Relaxed surfaces of Mn (I-43m)

Miller indices refer to the conventional cell with roughly a = 8.9 Å. A slab's termination, or an adsorbate's site, needn't be the most stable one. Unless it was free, the lattice is the bulk crystal's, which may come from another functional.

A (110) slab with O added as an adsorbate (Mn58O, net moment 9 μB), relaxed in RPBE with the first 29 atoms held:
59
Lattice="7.5412 0 0 -2.5137 7.1099 0 0 0 25.2208" pbc="T T F"
Mn 5.272 0.081 5.778
Mn 3.987 3.399 5.762
Mn 1.876 4.893 5.762
Mn -1.681 4.997 5.778
Mn 1.601 2.264 6.092
Mn 6.371 2.422 6.131
Mn 0.16 6.814 6.131
Mn 0.192 0.272 6.662
Mn 3.983 1.576 7.041
Mn 0.158 4.281 7.041
Mn 3.923 5.548 7.116
Mn 5.286 3.513 8.237
Mn 2.521 3.565 8.227
Mn 1.55 6.155 8.237
Mn 5.926 0.795 8.326
Mn 1.994 0.914 8.299
Mn 0.198 2.184 8.299
Mn -1.226 5.852 8.326
Mn 3.936 5.566 9.332
Mn 3.937 1.585 9.477
Mn 0.182 4.24 9.477
Mn 0.159 0.224 10.102
Mn 6.307 2.403 10.278
Mn 0.164 6.747 10.278
Mn 1.598 2.261 10.527
Mn 3.952 3.494 10.547
Mn 1.977 4.891 10.547
Mn 5.185 0.119 10.693
Mn -1.617 4.928 10.693
Mn 3.41 1.367 12.028
Mn 0.152 3.671 12.028
Mn 7.01 1.339 12.175
Mn 4.107 5.808 12.203
Mn -1.075 7.055 12.175
Mn 5.189 3.193 12.442
Mn 1.281 5.957 12.442
Mn 2.675 3.784 12.622
Mn 5.214 0.683 13.232
Mn -1.094 5.144 13.232
Mn 1.43 2.022 13.387
Mn 3.809 2.293 14.382
Mn 0.892 4.355 14.382
Mn 4.51 4.475 14.447
Mn 2.715 5.744 14.447
Mn 0.002 0.002 14.48
Mn 6.579 2.59 14.487
Mn 0.249 7.066 14.487
Mn 5.165 0.74 15.646
Mn 1.392 1.968 15.6
Mn -1.024 5.117 15.646
Mn 2.698 3.815 16.021
Mn 5.173 3.238 16.593
Mn 1.328 5.956 16.593
Mn 4.106 5.807 16.685
Mn 6.898 1.302 16.906
Mn 3.315 1.401 16.874
Mn 0.216 3.592 16.874
Mn -1.072 6.938 16.906
O 4.954 7.005 17.987

A (110) slab (Mn58, net moment 7.6 μB), relaxed in RPBE with the first 29 atoms held:
58
Lattice="7.5412 0 0 -2.5137 7.1099 0 0 0 25.2208" pbc="T T F"
Mn 5.272 0.081 5.778
Mn 3.987 3.399 5.762
Mn 1.876 4.893 5.762
Mn -1.681 4.997 5.778
Mn 1.601 2.264 6.092
Mn 6.371 2.422 6.131
Mn 0.16 6.814 6.131
Mn 0.192 0.272 6.662
Mn 3.983 1.576 7.041
Mn 0.158 4.281 7.041
Mn 3.923 5.548 7.116
Mn 5.286 3.513 8.237
Mn 2.521 3.565 8.227
Mn 1.55 6.155 8.237
Mn 5.926 0.795 8.326
Mn 1.994 0.914 8.299
Mn 0.198 2.184 8.299
Mn -1.226 5.852 8.326
Mn 3.936 5.566 9.332
Mn 3.937 1.585 9.477
Mn 0.182 4.24 9.477
Mn 0.159 0.224 10.102
Mn 6.307 2.403 10.278
Mn 0.164 6.747 10.278
Mn 1.598 2.261 10.527
Mn 3.952 3.494 10.547
Mn 1.977 4.891 10.547
Mn 5.185 0.119 10.693
Mn -1.617 4.928 10.693
Mn 3.411 1.372 12.029
Mn 0.157 3.673 12.029
Mn 7.005 1.336 12.174
Mn 4.11 5.813 12.195
Mn -1.075 7.05 12.174
Mn 5.19 3.191 12.444
Mn 1.279 5.957 12.444
Mn 2.671 3.778 12.621
Mn 5.211 0.684 13.241
Mn -1.092 5.141 13.241
Mn 1.422 2.011 13.391
Mn 3.804 2.295 14.398
Mn 0.896 4.351 14.398
Mn 4.511 4.47 14.424
Mn 2.71 5.743 14.424
Mn 0.006 0.008 14.497
Mn 6.578 2.597 14.485
Mn 0.256 7.067 14.485
Mn 1.409 1.993 15.605
Mn 5.184 0.726 15.679
Mn -1.043 5.13 15.679
Mn 2.706 3.827 16.053
Mn 5.186 3.263 16.594
Mn 4.115 5.819 16.635
Mn 1.347 5.977 16.594
Mn 3.345 1.443 16.947
Mn 0.245 3.634 16.947
Mn 6.902 1.337 16.962
Mn -1.04 6.953 16.962
